Relaxed structures: I41/amd MoB(001) on P212121 BaSiO3(001)

8 cells of MoB(001) on 3 of BaSiO3(001), with [2-10] along [110]; the film is strained by +3.5% and −4.9% in the plane and +0.8% along its normal. The learned potential PET-MAD placed the film on the substrate, for up to three pairs of terminations. DFT then relaxed up to 6 Å on each side of the interface, with the rest of the substrate held and the rest of the film rigid, and the same atoms of each slab alone.

The interface (48 B, 18 Ba, 48 Mo, 54 O and 18 Si atoms), relaxed in r2SCAN+rVV10:
186
Lattice="4.5694 5.5765 0 -9.1388 5.5765 0 0 0 43.2" pbc="T T F"
O -1.097 2.272 6.643
O -5.666 7.848 6.643
O -1.096 7.848 6.643
Ba -3.311 3.793 6.933
Ba 1.258 3.793 6.933
Ba -3.311 9.37 6.933
O -5.672 5.154 7.429
O -1.102 5.154 7.429
O 3.467 5.154 7.429
Si -0.798 1.128 7.699
Si -5.368 6.704 7.699
Si -0.798 6.704 7.699
O 0.84 1.173 8.08
O -3.729 6.749 8.08
O 0.84 6.75 8.08
O -1.443 1.515 9.209
O -6.013 7.092 9.209
O -1.443 7.092 9.209
Si -7.636 7.233 9.527
Si -3.067 7.233 9.527
Si 1.502 7.233 9.527
O -3.364 3.227 9.717
O 1.205 3.227 9.717
O -3.364 8.803 9.717
Ba -5.594 4.535 10.383
Ba -1.025 4.535 10.383
Ba 3.545 4.535 10.383
O -7.98 6.241 10.732
O -3.41 6.241 10.732
O 1.159 6.241 10.732
O -1.158 3.43 12.766
O -5.727 9.006 12.766
O -1.158 9.006 12.766
Ba 1.054 1.756 13.089
Ba -3.515 7.333 13.089
Ba 1.054 7.333 13.089
O -5.74 6.024 13.677
O -1.171 6.024 13.677
O 3.398 6.024 13.677
Si -6.04 4.471 13.94
Si -1.471 4.471 13.94
Si 3.098 4.471 13.94
O -3.093 4.358 14.309
O 1.476 4.358 14.309
O -3.093 9.934 14.309
O -5.378 4.007 15.398
O -0.809 4.007 15.398
O -5.378 9.584 15.398
Si -3.756 3.893 15.767
Si 0.814 3.893 15.767
Si -3.756 9.47 15.767
O -3.456 2.341 16.03
O 1.114 2.341 16.03
O -3.456 7.917 16.03
Ba -1.231 1.032 16.618
Ba -5.8 6.609 16.618
Ba -1.231 6.609 16.618
O -8.012 4.935 16.941
O -3.443 4.935 16.941
O 1.127 4.935 16.941
O -1.024 2.117 18.963
O -1.093 7.672 19.038
O -5.6 7.646 19.075
Ba 1.253 3.708 19.269
Ba -3.308 3.771 19.266
Ba -3.368 9.322 19.259
O -5.722 5.018 19.782
O 3.405 5.101 19.805
O -1.054 5.071 19.856
Si -0.775 1.044 20.123
Si -5.384 6.522 20.193
Si -0.775 6.61 20.186
O -8.303 6.585 20.542
O 0.82 6.697 20.642
O -3.777 6.455 20.665
O -1.417 1.554 21.569
O -6.051 6.901 21.672
O -1.495 7.01 21.658
O -3.286 3.374 21.955
Si -7.677 7.075 22.026
Si -3.111 7.182 21.983
Si 1.56 7.374 21.983
O -3.443 8.733 21.987
O 1.207 3.081 22.112
Ba -5.668 4.313 22.672
Ba -0.871 4.464 22.684
Ba 3.484 4.476 22.686
O -8.05 5.997 23.16
O -3.431 6.301 23.326
O 1.272 6.518 23.29
B -3.331 6.329 24.778
B -1.064 0.732 25.426
B -2.211 3.531 25.359
B -7.31 7.741 25.427
B -0.545 7.707 25.403
B -4.484 9.078 25.367
B -6.159 4.937 25.494
B 0.604 4.883 25.479
Mo -8.165 5.679 25.525
Mo 1.473 6.951 25.491
Mo -5.308 7.007 25.847
Mo -0.211 2.831 25.866
Mo -4.188 4.172 25.898
Mo 2.641 4.192 25.891
Mo -1.399 5.635 25.892
Mo -2.498 8.442 25.884
Mo -3.352 6.311 27.625
Mo -1.061 0.732 27.659
Mo -2.238 3.494 27.657
Mo -6.23 4.924 27.699
Mo 0.663 4.951 27.703
Mo -7.362 7.666 27.691
Mo -0.454 7.711 27.677
Mo -4.456 9.123 27.661
B -0.204 2.838 28.344
B 2.65 4.208 28.345
B -1.352 5.603 28.342
B -5.345 7.021 28.346
B -4.226 4.225 28.369
B -8.222 5.615 28.387
B 1.527 7.006 28.385
B -2.465 8.401 28.359
B -1.63 2.125 29.404
B -5.63 3.522 29.416
B 1.223 3.522 29.4
B -2.775 4.914 29.38
B -6.773 6.313 29.436
B 0.08 6.314 29.429
B -3.916 7.711 29.383
B -5.063 10.5 29.405
Mo 0.364 1.439 30.134
Mo -3.624 2.835 30.134
Mo -0.781 4.218 30.119
Mo -4.759 5.633 30.121
Mo 2.081 5.61 30.134
Mo -1.931 6.993 30.112
Mo -5.91 8.408 30.118
Mo -3.071 9.785 30.135
Mo -1.633 2.13 31.91
Mo -5.631 3.524 31.91
Mo 1.223 3.524 31.91
Mo -2.775 4.918 31.91
Mo -6.773 6.312 31.91
Mo 0.081 6.312 31.91
Mo -3.918 7.706 31.91
Mo -5.06 10.495 31.91
B 0.365 1.433 32.633
B -3.633 2.827 32.633
B -0.777 4.221 32.633
B -4.775 5.615 32.633
B 2.079 5.615 32.633
B -1.919 7.009 32.633
B -5.918 8.403 32.633
B -3.062 9.798 32.633
B -0.206 2.827 33.679
B -4.205 4.221 33.679
B 2.65 4.222 33.679
B -8.203 5.616 33.679
B -1.349 5.616 33.679
B -5.347 7.01 33.679
B 1.507 7.01 33.679
B -2.491 8.404 33.679
Mo -1.062 0.736 34.33
Mo -2.204 3.525 34.33
Mo -6.202 4.919 34.33
Mo 0.652 4.919 34.33
Mo -3.347 6.313 34.33
Mo -7.345 7.707 34.33
Mo -0.491 7.707 34.33
Mo -4.489 9.101 34.33
Mo -0.204 2.833 36.263
Mo -4.202 4.227 36.263
Mo 2.652 4.227 36.263
Mo -8.201 5.621 36.263
Mo -1.347 5.621 36.263
Mo -5.345 7.015 36.263
Mo 1.509 7.015 36.263
Mo -2.489 8.409 36.263
B -1.062 0.743 36.578
B -2.204 3.531 36.578
B -6.202 4.925 36.578
B 0.652 4.925 36.578
B -3.346 6.319 36.578
B -7.345 7.714 36.578
B -0.49 7.714 36.578
B -4.489 9.108 36.578

The strained slab of I41/amd MoB(001) alone (48 B and 48 Mo atoms), relaxed in r2SCAN+rVV10:
96
Lattice="4.5694 5.5765 0 -9.1388 5.5765 0 0 0 25.6" pbc="T T F"
B -1.064 0.751 7.198
B -2.206 3.539 7.197
B -6.205 4.933 7.198
B 0.649 4.933 7.198
B -3.349 6.327 7.198
B -7.347 7.721 7.197
B -0.493 7.721 7.198
B -4.491 9.115 7.198
Mo -0.207 2.842 7.611
Mo -4.205 4.236 7.611
Mo 2.649 4.236 7.611
Mo -8.204 5.63 7.611
Mo -1.349 5.63 7.611
Mo -5.348 7.024 7.611
Mo 1.507 7.024 7.611
Mo -2.492 8.418 7.611
Mo -1.065 0.75 9.469
Mo -2.207 3.538 9.468
Mo -6.205 4.933 9.468
Mo 0.649 4.933 9.469
Mo -3.349 6.327 9.468
Mo -7.347 7.721 9.468
Mo -0.493 7.721 9.469
Mo -4.491 9.115 9.469
B -0.207 2.842 10.145
B -4.206 4.236 10.146
B 2.648 4.236 10.146
B -8.204 5.63 10.146
B -1.35 5.63 10.146
B -5.348 7.024 10.146
B 1.506 7.024 10.146
B -2.492 8.418 10.146
B -1.636 2.144 11.201
B -5.634 3.538 11.202
B 1.22 3.538 11.201
B -2.778 4.933 11.201
B -6.776 6.327 11.201
B 0.078 6.327 11.202
B -3.92 7.721 11.202
B -5.063 10.509 11.202
Mo 0.364 1.448 11.912
Mo -3.635 2.842 11.912
Mo -0.779 4.236 11.912
Mo -4.777 5.63 11.912
Mo 2.077 5.63 11.912
Mo -1.921 7.024 11.912
Mo -5.92 8.418 11.912
Mo -3.063 9.812 11.912
Mo -1.635 2.144 13.698
Mo -5.634 3.538 13.698
Mo 1.221 3.538 13.698
Mo -2.778 4.933 13.698
Mo -6.776 6.327 13.698
Mo 0.078 6.327 13.698
Mo -3.92 7.721 13.698
Mo -5.062 10.509 13.698
B 0.363 1.447 14.421
B -3.636 2.841 14.421
B -0.78 4.235 14.421
B -4.778 5.63 14.421
B 2.076 5.63 14.421
B -1.922 7.024 14.421
B -5.92 8.418 14.421
B -3.064 9.812 14.421
B -0.209 2.842 15.468
B -4.207 4.236 15.468
B 2.647 4.236 15.468
B -8.206 5.63 15.468
B -1.351 5.63 15.468
B -5.35 7.024 15.468
B 1.504 7.024 15.468
B -2.494 8.418 15.468
Mo -1.065 0.751 16.119
Mo -2.207 3.539 16.119
Mo -6.205 4.933 16.119
Mo 0.649 4.933 16.119
Mo -3.349 6.327 16.119
Mo -7.348 7.721 16.119
Mo -0.493 7.721 16.119
Mo -4.492 9.116 16.119
Mo -0.207 2.847 18.051
Mo -4.205 4.241 18.051
Mo 2.649 4.241 18.051
Mo -8.203 5.635 18.051
Mo -1.349 5.635 18.051
Mo -5.347 7.029 18.051
Mo 1.507 7.029 18.051
Mo -2.491 8.424 18.051
B -1.064 0.757 18.366
B -2.207 3.546 18.366
B -6.205 4.94 18.366
B 0.649 4.94 18.366
B -3.349 6.334 18.366
B -7.347 7.728 18.366
B -0.493 7.728 18.366
B -4.491 9.122 18.366
